Relaxed point defects in NbGe (P213)

Each is one defect in a periodic cell, named by the atoms that it adds and removes. Nearby atoms may have rearranged, and its site needn't be the most stable one. Unless it was free, the lattice is the bulk crystal's, which may come from another functional.

Ga in place of one Nb atom (GaGe32Nb31), relaxed in r2SCAN:
64
Lattice="10.2719 0 0 0 10.2719 0 0 0 10.2719" pbc="T T T"
Ga 0.427 0.427 0.422
Ge 3.154 9.769 0.437
Ge 3.076 4.644 0.501
Ge 8.205 4.666 0.524
Ge 8.082 9.66 0.519
Nb 5.726 0.597 0.582
Nb 0.586 5.725 0.597
Nb 5.713 5.715 0.586
Ge 2.051 2.051 2.048
Nb 4.556 3.136 2.017
Nb 9.716 3.141 1.968
Nb 4.57 8.277 2.012
Nb 9.743 8.26 1.999
Ge 7.217 2.084 2.09
Ge 2.094 7.216 2.083
Ge 7.225 7.21 2.09
Ge 4.644 0.503 3.073
Nb 2.02 4.555 3.136
Ge 4.655 5.634 3.08
Ge 9.796 5.614 3.081
Nb 1.969 9.718 3.141
Nb 7.142 9.72 3.131
Ge 9.769 0.434 3.157
Nb 7.158 4.572 3.152
Nb 3.137 2.018 4.555
Nb 8.279 2.015 4.567
Ge 0.504 3.073 4.642
Nb 8.295 7.147 4.568
Nb 3.155 7.154 4.571
Ge 5.649 8.216 4.649
Ge 5.636 3.082 4.652
Ge 0.528 8.202 4.665
Ge 3.083 4.653 5.635
Ge 8.219 4.65 5.647
Ge 3.083 9.793 5.612
Ge 8.201 9.784 5.624
Nb 0.599 0.583 5.727
Nb 5.716 0.587 5.709
Nb 0.588 5.71 5.713
Nb 5.718 5.716 5.715
Nb 9.722 3.131 7.141
Nb 4.57 8.294 7.146
Nb 9.702 8.289 7.125
Ge 2.088 2.09 7.215
Ge 7.212 2.09 7.221
Nb 4.575 3.152 7.154
Ge 2.093 7.221 7.209
Ge 7.215 7.215 7.214
Ge 9.661 0.52 8.082
Ge 4.665 0.524 8.2
Ge 4.651 5.647 8.215
Ge 9.786 5.626 8.199
Nb 2.014 4.567 8.278
Nb 7.149 4.569 8.293
Nb 2.002 9.739 8.258
Nb 7.128 9.702 8.288
Nb 3.145 1.969 9.714
Nb 8.259 2.004 9.74
Nb 3.135 7.141 9.718
Nb 8.291 7.127 9.7
Ge 0.522 8.079 9.657
Ge 5.613 3.084 9.792
Ge 0.44 3.151 9.771
Ge 5.628 8.2 9.783

Ga in place of one Ge atom (GaGe31Nb32), relaxed in r2SCAN:
64
Lattice="10.2719 0 0 0 10.2719 0 0 0 10.2719" pbc="T T T"
Nb 0.544 0.544 0.544
Ge 3.054 4.596 0.506
Ge 8.194 4.647 0.486
Ge 3.052 9.816 0.525
Ge 8.186 9.776 0.5
Nb 5.693 0.58 0.568
Nb 0.568 5.693 0.58
Nb 5.699 5.707 0.564
Nb 4.594 3.146 2.023
Nb 9.664 3.148 1.997
Nb 4.56 8.28 1.996
Nb 9.7 8.276 2
Ga 2.067 2.067 2.067
Ge 7.211 2.064 2.066
Ge 2.066 7.211 2.064
Ge 7.201 7.213 2.067
Ge 4.596 0.506 3.054
Ge 9.816 0.525 3.052
Nb 2.023 4.594 3.146
Nb 7.135 4.568 3.128
Ge 9.779 5.639 3.069
Ge 4.653 5.651 3.069
Nb 1.997 9.664 3.148
Nb 7.128 9.715 3.139
Nb 3.146 2.023 4.594
Nb 8.28 1.996 4.56
Ge 0.506 3.054 4.596
Nb 3.128 7.135 4.568
Nb 8.268 7.136 4.565
Ge 0.486 8.194 4.647
Ge 5.63 8.202 4.636
Ge 5.651 3.069 4.653
Ge 8.202 4.636 5.63
Ge 3.069 9.779 5.639
Ge 8.211 9.774 5.624
Nb 0.58 0.568 5.693
Nb 5.707 0.564 5.699
Ge 3.069 4.653 5.651
Nb 0.564 5.699 5.707
Nb 5.707 5.707 5.707
Nb 4.568 3.128 7.135
Nb 9.715 3.139 7.128
Nb 4.565 8.268 7.136
Nb 9.698 8.266 7.14
Ge 2.064 2.066 7.211
Ge 7.213 2.067 7.201
Ge 2.067 7.201 7.213
Ge 7.205 7.205 7.205
Ge 4.647 0.486 8.194
Ge 9.776 0.5 8.186
Ge 4.636 5.63 8.202
Ge 9.774 5.624 8.211
Nb 1.996 4.56 8.28
Nb 7.136 4.565 8.268
Nb 2 9.7 8.276
Nb 7.14 9.698 8.266
Nb 3.148 1.997 9.664
Nb 8.276 2 9.7
Nb 3.139 7.128 9.715
Nb 8.266 7.14 9.698
Ge 0.525 3.052 9.816
Ge 5.639 3.069 9.779
Ge 0.5 8.186 9.776
Ge 5.624 8.211 9.774

Ru in place of one Nb atom (Ge32Nb31Ru), relaxed in r2SCAN:
64
Lattice="10.2719 0 0 0 10.2719 0 0 0 10.2719" pbc="T T T"
Ge 3.057 4.637 0.491
Ge 8.184 4.658 0.511
Ge 3.001 9.781 0.47
Ge 8.268 9.78 0.488
Ru 0.614 0.614 0.614
Nb 5.702 0.57 0.567
Nb 0.567 5.702 0.57
Nb 5.698 5.712 0.577
Ge 2.043 2.043 2.043
Nb 4.541 3.126 1.995
Nb 9.687 3.135 1.977
Nb 4.544 8.279 1.992
Nb 9.703 8.251 2.024
Ge 7.181 2.094 2.064
Ge 2.064 7.181 2.094
Ge 7.208 7.211 2.077
Ge 9.781 0.47 3.001
Ge 4.637 0.491 3.057
Nb 1.995 4.541 3.126
Nb 7.132 4.575 3.144
Ge 4.634 5.627 3.067
Ge 9.766 5.603 3.081
Nb 1.977 9.687 3.135
Nb 7.153 9.717 3.131
Nb 3.126 1.995 4.541
Nb 8.279 1.992 4.544
Ge 0.491 3.057 4.637
Ge 5.627 3.067 4.634
Nb 3.144 7.132 4.575
Nb 8.283 7.136 4.574
Ge 5.642 8.203 4.628
Ge 0.511 8.184 4.658
Ge 3.067 4.634 5.627
Ge 8.203 4.628 5.642
Ge 3.081 9.766 5.603
Ge 8.209 9.789 5.644
Nb 0.57 0.567 5.702
Nb 5.712 0.577 5.698
Nb 0.577 5.698 5.712
Nb 5.708 5.708 5.708
Nb 4.575 3.144 7.132
Nb 4.574 8.283 7.136
Nb 9.71 8.287 7.146
Ge 2.094 2.064 7.181
Ge 7.211 2.077 7.208
Nb 9.717 3.131 7.153
Ge 2.077 7.208 7.211
Ge 7.212 7.212 7.212
Ge 4.658 0.511 8.184
Ge 4.628 5.642 8.203
Ge 9.789 5.644 8.209
Ge 9.78 0.488 8.268
Nb 1.992 4.544 8.279
Nb 7.136 4.574 8.283
Nb 2.024 9.703 8.251
Nb 7.146 9.71 8.287
Nb 3.135 1.977 9.687
Nb 8.251 2.024 9.703
Nb 8.287 7.146 9.71
Nb 3.131 7.153 9.717
Ge 0.47 3.001 9.781
Ge 5.603 3.081 9.766
Ge 5.644 8.209 9.789
Ge 0.488 8.268 9.78

Ru in place of one Ge atom (Ge31Nb32Ru), relaxed in r2SCAN:
64
Lattice="10.2719 0 0 0 10.2719 0 0 0 10.2719" pbc="T T T"
Nb 0.451 0.456 0.454
Ge 3.073 4.63 0.507
Ge 8.208 4.631 0.515
Ge 8.132 9.746 0.496
Nb 5.698 0.574 0.577
Nb 0.582 5.699 0.573
Nb 5.723 5.715 0.581
Ge 3.024 9.848 0.562
Ru 2.018 1.959 1.951
Nb 4.55 3.13 2.045
Nb 9.751 3.116 2.012
Nb 4.567 8.283 2.002
Nb 9.7 8.289 1.995
Ge 7.222 2.073 2.078
Ge 2.084 7.216 2.077
Ge 7.213 7.216 2.082
Ge 9.852 0.57 3.023
Ge 4.628 0.509 3.069
Nb 2.033 4.534 3.127
Nb 7.145 4.58 3.148
Ge 4.646 5.64 3.074
Ge 9.804 5.618 3.08
Nb 7.156 9.726 3.129
Nb 2.013 9.755 3.114
Nb 3.127 2.047 4.556
Nb 8.279 2.001 4.564
Ge 0.497 3.076 4.632
Nb 3.152 7.148 4.579
Nb 8.287 7.138 4.571
Ge 0.517 8.201 4.626
Ge 5.65 8.216 4.638
Ge 5.641 3.077 4.651
Ge 8.218 4.639 5.647
Ge 3.075 4.656 5.637
Ge 3.081 9.803 5.62
Ge 8.211 9.779 5.619
Nb 0.576 0.578 5.692
Nb 5.717 0.58 5.717
Nb 0.582 5.724 5.716
Nb 5.712 5.71 5.711
Nb 4.578 3.149 7.138
Nb 4.573 8.285 7.138
Nb 9.707 8.263 7.121
Ge 2.073 2.079 7.219
Ge 7.215 2.081 7.213
Nb 9.727 3.131 7.156
Ge 2.084 7.214 7.216
Ge 7.211 7.207 7.209
Ge 9.746 0.498 8.129
Ge 4.634 0.513 8.2
Ge 4.64 5.646 8.216
Ge 9.783 5.62 8.211
Nb 2.003 4.564 8.281
Nb 7.142 4.57 8.287
Nb 1.996 9.701 8.287
Nb 7.125 9.703 8.263
Nb 3.121 2.007 9.745
Nb 8.291 1.996 9.699
Nb 8.264 7.124 9.705
Nb 3.132 7.154 9.725
Ge 0.499 8.133 9.746
Ge 5.621 3.08 9.801
Ge 5.621 8.209 9.779
Ge 0.573 3.027 9.861

Al in place of one Nb atom (AlGe32Nb31), relaxed in r2SCAN:
64
Lattice="10.2719 0 0 0 10.2719 0 0 0 10.2719" pbc="T T T"
Al 0.473 0.471 0.471
Ge 3.075 4.641 0.497
Ge 8.204 4.666 0.517
Ge 8.122 9.692 0.516
Ge 3.124 9.775 0.456
Nb 5.724 0.587 0.582
Nb 0.584 5.722 0.586
Nb 5.711 5.713 0.583
Ge 2.049 2.048 2.045
Nb 4.553 3.134 2.015
Nb 9.71 3.143 1.969
Nb 4.568 8.276 2.006
Nb 9.739 8.257 2.004
Ge 7.212 2.082 2.087
Ge 2.09 7.21 2.081
Ge 7.22 7.216 2.083
Ge 4.642 0.498 3.072
Ge 9.776 0.456 3.122
Nb 2.018 4.551 3.133
Nb 7.153 4.573 3.147
Ge 4.652 5.635 3.077
Ge 9.794 5.615 3.076
Nb 1.971 9.709 3.141
Nb 7.142 9.72 3.134
Nb 3.135 2.016 4.55
Nb 8.278 2.007 4.565
Ge 0.5 3.073 4.64
Ge 5.636 3.078 4.649
Nb 8.292 7.145 4.565
Nb 3.15 7.151 4.572
Ge 5.645 8.214 4.645
Ge 0.52 8.203 4.666
Ge 8.216 4.647 5.643
Ge 3.08 4.65 5.634
Ge 3.078 9.792 5.614
Ge 8.203 9.782 5.628
Nb 0.589 0.583 5.722
Nb 5.714 0.583 5.708
Nb 0.585 5.709 5.712
Nb 5.715 5.713 5.712
Nb 9.722 3.135 7.14
Nb 4.567 8.29 7.144
Nb 9.702 8.288 7.133
Ge 2.084 2.088 7.209
Ge 7.217 2.083 7.218
Nb 4.575 3.148 7.15
Ge 2.085 7.218 7.214
Ge 7.213 7.212 7.211
Ge 9.694 0.516 8.12
Ge 4.668 0.518 8.201
Ge 4.648 5.643 8.213
Ge 9.784 5.629 8.201
Nb 2.008 4.566 8.276
Nb 7.147 4.565 8.289
Nb 2.007 9.737 8.256
Nb 7.136 9.701 8.287
Nb 3.144 1.97 9.707
Nb 8.259 2.005 9.737
Nb 3.137 7.141 9.719
Nb 8.289 7.134 9.7
Ge 0.518 8.12 9.691
Ge 0.459 3.122 9.775
Ge 5.617 3.076 9.791
Ge 5.631 8.202 9.782

Al in place of one Ge atom (AlGe31Nb32), relaxed in r2SCAN:
64
Lattice="10.2719 0 0 0 10.2719 0 0 0 10.2719" pbc="T T T"
Nb 0.523 0.523 0.523
Ge 3.041 4.571 0.515
Ge 8.185 4.652 0.476
Ge 3.039 9.845 0.547
Ge 8.172 9.776 0.501
Nb 5.684 0.587 0.564
Nb 0.564 5.684 0.587
Nb 5.693 5.709 0.564
Nb 4.606 3.161 2.033
Nb 9.644 3.163 1.993
Nb 4.556 8.285 1.994
Nb 9.697 8.281 2.001
Al 2.063 2.063 2.063
Ge 7.21 2.063 2.063
Ge 2.063 7.21 2.063
Ge 7.198 7.217 2.065
Ge 4.571 0.515 3.041
Ge 9.845 0.547 3.039
Nb 7.138 4.571 3.124
Ge 9.776 5.643 3.072
Ge 4.658 5.663 3.072
Nb 7.127 9.723 3.14
Nb 2.033 4.606 3.161
Nb 1.993 9.644 3.163
Nb 3.161 2.033 4.606
Nb 8.285 1.994 4.556
Ge 0.515 3.041 4.571
Nb 3.124 7.138 4.571
Nb 8.262 7.137 4.565
Ge 5.629 8.204 4.633
Ge 5.663 3.072 4.658
Ge 0.476 8.185 4.652
Ge 8.204 4.633 5.629
Ge 3.072 9.776 5.643
Ge 8.217 9.774 5.619
Nb 0.587 0.564 5.684
Nb 5.709 0.564 5.693
Ge 3.072 4.658 5.663
Nb 0.564 5.693 5.709
Nb 5.709 5.709 5.709
Nb 4.571 3.124 7.138
Nb 9.723 3.14 7.127
Nb 4.565 8.262 7.137
Nb 9.696 8.263 7.144
Ge 2.063 2.063 7.21
Ge 7.217 2.065 7.198
Ge 2.065 7.198 7.217
Ge 7.205 7.205 7.205
Ge 4.652 0.476 8.185
Ge 9.776 0.501 8.172
Ge 4.633 5.629 8.204
Ge 9.774 5.619 8.217
Nb 1.994 4.556 8.285
Nb 7.137 4.565 8.262
Nb 2.001 9.697 8.281
Nb 7.144 9.696 8.263
Nb 3.163 1.993 9.644
Nb 8.281 2.001 9.697
Nb 3.14 7.127 9.723
Nb 8.263 7.144 9.696
Ge 0.547 3.039 9.845
Ge 5.643 3.072 9.776
Ge 0.501 8.172 9.776
Ge 5.619 8.217 9.774

Bi in place of one Nb atom (BiGe32Nb31), relaxed in r2SCAN:
64
Lattice="10.2719 0 0 0 10.2719 0 0 0 10.2719" pbc="T T T"
Bi 0.429 0.429 0.429
Ge 3.295 9.718 0.365
Ge 3.066 4.639 0.508
Ge 8.19 4.659 0.544
Ge 7.947 9.558 0.54
Nb 5.732 0.631 0.576
Nb 0.576 5.732 0.631
Nb 5.7 5.716 0.588
Nb 4.583 3.146 2.013
Nb 9.73 3.144 1.966
Nb 9.726 8.23 2.005
Nb 4.589 8.262 2.035
Ge 2.113 2.113 2.113
Ge 7.226 2.084 2.104
Ge 2.104 7.226 2.084
Ge 7.219 7.185 2.105
Ge 4.639 0.508 3.066
Nb 2.013 4.583 3.146
Ge 4.658 5.626 3.083
Ge 9.788 5.604 3.099
Nb 1.966 9.73 3.144
Nb 7.123 9.714 3.128
Nb 7.158 4.561 3.166
Ge 9.718 0.365 3.295
Nb 3.146 2.013 4.583
Nb 8.262 2.035 4.589
Ge 0.508 3.066 4.639
Nb 3.166 7.158 4.561
Nb 8.299 7.152 4.571
Ge 5.626 3.083 4.658
Ge 0.544 8.19 4.659
Ge 5.653 8.214 4.663
Ge 3.083 4.658 5.626
Ge 3.099 9.788 5.604
Ge 8.176 9.769 5.617
Nb 0.631 0.576 5.732
Nb 5.716 0.588 5.7
Ge 8.214 4.663 5.653
Nb 0.588 5.7 5.716
Nb 5.714 5.714 5.714
Nb 9.714 3.128 7.123
Nb 9.698 8.283 7.104
Ge 2.084 2.104 7.226
Ge 7.185 2.105 7.219
Nb 4.561 3.166 7.158
Ge 2.105 7.219 7.185
Ge 7.215 7.215 7.215
Nb 4.571 8.299 7.152
Ge 9.558 0.54 7.947
Ge 4.659 0.544 8.19
Ge 9.769 5.617 8.176
Ge 4.663 5.653 8.214
Nb 2.005 9.726 8.23
Nb 2.035 4.589 8.262
Nb 7.152 4.571 8.299
Nb 7.104 9.698 8.283
Ge 0.54 7.947 9.558
Nb 3.144 1.966 9.73
Nb 8.23 2.005 9.726
Ge 0.365 3.295 9.718
Nb 3.128 7.123 9.714
Nb 8.283 7.104 9.698
Ge 5.604 3.099 9.788
Ge 5.617 8.176 9.769

Bi in place of one Ge atom (BiGe31Nb32), relaxed in r2SCAN:
64
Lattice="10.2719 0 0 0 10.2719 0 0 0 10.2719" pbc="T T T"
Nb 0.483 0.483 0.483
Ge 8.197 4.645 0.475
Ge 3.104 4.66 0.497
Ge 8.143 9.749 0.504
Ge 3.052 9.753 0.459
Nb 5.682 0.578 0.575
Nb 0.575 5.682 0.578
Nb 5.71 5.712 0.567
Nb 4.658 3.201 2.012
Nb 9.633 3.167 2.005
Nb 4.566 8.29 1.993
Nb 9.711 8.272 1.975
Bi 2.066 2.066 2.066
Ge 7.209 2.052 2.073
Ge 2.073 7.209 2.052
Ge 7.208 7.205 2.072
Ge 4.66 0.497 3.104
Ge 9.753 0.459 3.052
Nb 7.151 4.564 3.128
Ge 4.665 5.674 3.075
Ge 9.773 5.651 3.067
Nb 7.132 9.691 3.142
Nb 2.012 4.658 3.201
Nb 2.005 9.633 3.167
Nb 8.29 1.993 4.566
Nb 8.259 7.138 4.57
Nb 3.128 7.151 4.564
Ge 0.475 8.197 4.645
Ge 5.631 8.202 4.643
Nb 3.201 2.012 4.658
Ge 0.497 3.104 4.66
Ge 5.674 3.075 4.665
Ge 8.202 4.643 5.631
Ge 8.206 9.774 5.626
Nb 0.578 0.575 5.682
Nb 5.712 0.567 5.71
Ge 3.075 4.665 5.674
Nb 0.567 5.71 5.712
Nb 5.716 5.716 5.716
Ge 3.067 9.773 5.651
Nb 9.691 3.142 7.132
Nb 4.57 8.259 7.138
Nb 9.697 8.268 7.134
Ge 2.052 2.073 7.209
Ge 7.205 2.072 7.208
Nb 4.564 3.128 7.151
Ge 2.072 7.208 7.205
Ge 7.21 7.21 7.21
Ge 9.749 0.504 8.143
Ge 4.645 0.475 8.197
Ge 4.643 5.631 8.202
Ge 9.774 5.626 8.206
Nb 1.993 4.566 8.29
Nb 7.138 4.57 8.259
Nb 1.975 9.711 8.272
Nb 7.134 9.697 8.268
Nb 3.167 2.005 9.633
Nb 8.272 1.975 9.711
Nb 3.142 7.132 9.691
Nb 8.268 7.134 9.697
Ge 0.504 8.143 9.749
Ge 0.459 3.052 9.753
Ge 5.651 3.067 9.773
Ge 5.626 8.206 9.774

As in place of one Nb atom (AsGe32Nb31), relaxed in r2SCAN:
64
Lattice="10.2719 0 0 0 10.2719 0 0 0 10.2719" pbc="T T T"
As 0.482 0.407 0.143
Ge 3.27 9.692 0.39
Ge 3.063 4.632 0.525
Ge 8.188 4.661 0.531
Ge 7.993 9.596 0.513
Nb 5.738 0.619 0.591
Nb 0.581 5.735 0.616
Nb 5.705 5.72 0.595
Nb 4.542 3.12 2.031
Nb 9.696 3.191 2.015
Nb 4.602 8.251 2.039
Nb 9.766 8.304 1.96
Ge 1.997 2.086 2.134
Ge 7.214 2.11 2.101
Ge 2.107 7.226 2.088
Ge 7.26 7.203 2.09
Ge 4.653 0.501 3.079
Ge 4.663 5.617 3.085
Ge 9.803 5.66 3.091
Nb 1.982 9.745 3.125
Nb 7.163 9.737 3.11
Ge 9.808 0.481 3.176
Nb 2.017 4.585 3.162
Nb 7.174 4.58 3.168
Nb 3.158 2.025 4.593
Nb 8.282 2.02 4.589
Nb 3.179 7.159 4.562
Nb 8.3 7.155 4.581
Ge 0.545 8.215 4.639
Ge 0.514 3.081 4.67
Ge 5.649 3.087 4.667
Ge 5.67 8.227 4.657
Ge 3.086 4.669 5.641
Ge 3.089 9.789 5.603
Ge 8.21 9.782 5.599
Nb 0.614 0.589 5.735
Nb 5.719 0.586 5.715
Ge 8.226 4.654 5.673
Nb 0.589 5.716 5.719
Nb 5.718 5.718 5.713
Nb 4.576 8.302 7.149
Nb 9.698 8.265 7.091
Ge 2.101 2.1 7.222
Ge 7.19 2.097 7.239
Nb 9.728 3.109 7.17
Nb 4.562 3.159 7.153
Ge 2.107 7.22 7.187
Ge 7.212 7.208 7.219
Ge 9.596 0.495 8.01
Ge 4.636 0.546 8.207
Ge 4.655 5.646 8.217
Ge 9.78 5.611 8.198
Nb 1.98 9.726 8.244
Nb 2.014 4.573 8.28
Nb 7.138 4.564 8.313
Nb 7.1 9.698 8.271
Ge 0.526 8.012 9.594
Nb 8.265 1.984 9.738
Nb 3.121 7.116 9.715
Nb 8.288 7.116 9.693
Nb 3.056 1.893 9.792
Ge 5.574 3.083 9.799
Ge 0.418 3.202 9.802
Ge 5.616 8.183 9.775

As in place of one Ge atom (AsGe31Nb32), relaxed in r2SCAN:
64
Lattice="10.2719 0 0 0 10.2719 0 0 0 10.2719" pbc="T T T"
Ge 8.213 4.631 0.508
Ge 3.085 4.673 0.49
Ge 3.076 9.747 0.476
Ge 8.21 9.772 0.494
Nb 0.584 0.583 0.583
Nb 5.711 0.565 0.575
Nb 0.578 5.709 0.564
Nb 5.716 5.703 0.576
Nb 4.555 3.132 1.986
Nb 9.737 3.124 2.001
Nb 4.576 8.269 2.003
Nb 9.707 8.271 1.995
As 2.082 2.08 2.079
Ge 7.211 2.075 2.075
Ge 2.078 7.209 2.074
Ge 7.215 7.204 2.075
Ge 4.675 0.492 3.082
Ge 9.749 0.477 3.074
Nb 1.989 4.553 3.131
Nb 7.142 4.565 3.146
Ge 4.639 5.624 3.067
Ge 9.782 5.633 3.063
Nb 2.003 9.735 3.124
Nb 7.144 9.697 3.137
Nb 3.134 1.987 4.552
Nb 8.271 2.004 4.573
Ge 5.626 3.068 4.637
Nb 3.149 7.14 4.564
Nb 8.283 7.136 4.57
Ge 0.51 8.211 4.63
Ge 5.641 8.204 4.644
Ge 0.494 3.084 4.673
Ge 3.069 4.638 5.623
Ge 8.205 4.645 5.639
Ge 3.066 9.78 5.632
Ge 8.196 9.778 5.641
Nb 0.567 0.576 5.708
Nb 5.705 0.577 5.714
Nb 0.579 5.714 5.702
Nb 5.709 5.707 5.706
Nb 4.567 3.147 7.139
Nb 9.698 3.137 7.141
Nb 4.572 8.281 7.135
Nb 9.709 8.279 7.128
Ge 2.077 2.076 7.209
Ge 7.205 2.076 7.213
Ge 2.078 7.213 7.203
Ge 7.212 7.21 7.21
Ge 4.633 0.509 8.211
Ge 9.774 0.495 8.207
Ge 4.646 5.639 8.203
Ge 9.78 5.641 8.194
Nb 2.006 4.574 8.269
Nb 7.137 4.57 8.281
Nb 1.998 9.705 8.27
Nb 7.131 9.707 8.278
Nb 3.126 2.001 9.734
Nb 8.273 1.996 9.704
Ge 0.478 3.074 9.746
Nb 3.139 7.142 9.696
Nb 8.281 7.129 9.707
Ge 5.634 3.064 9.779
Ge 0.497 8.208 9.772
Ge 5.643 8.195 9.778
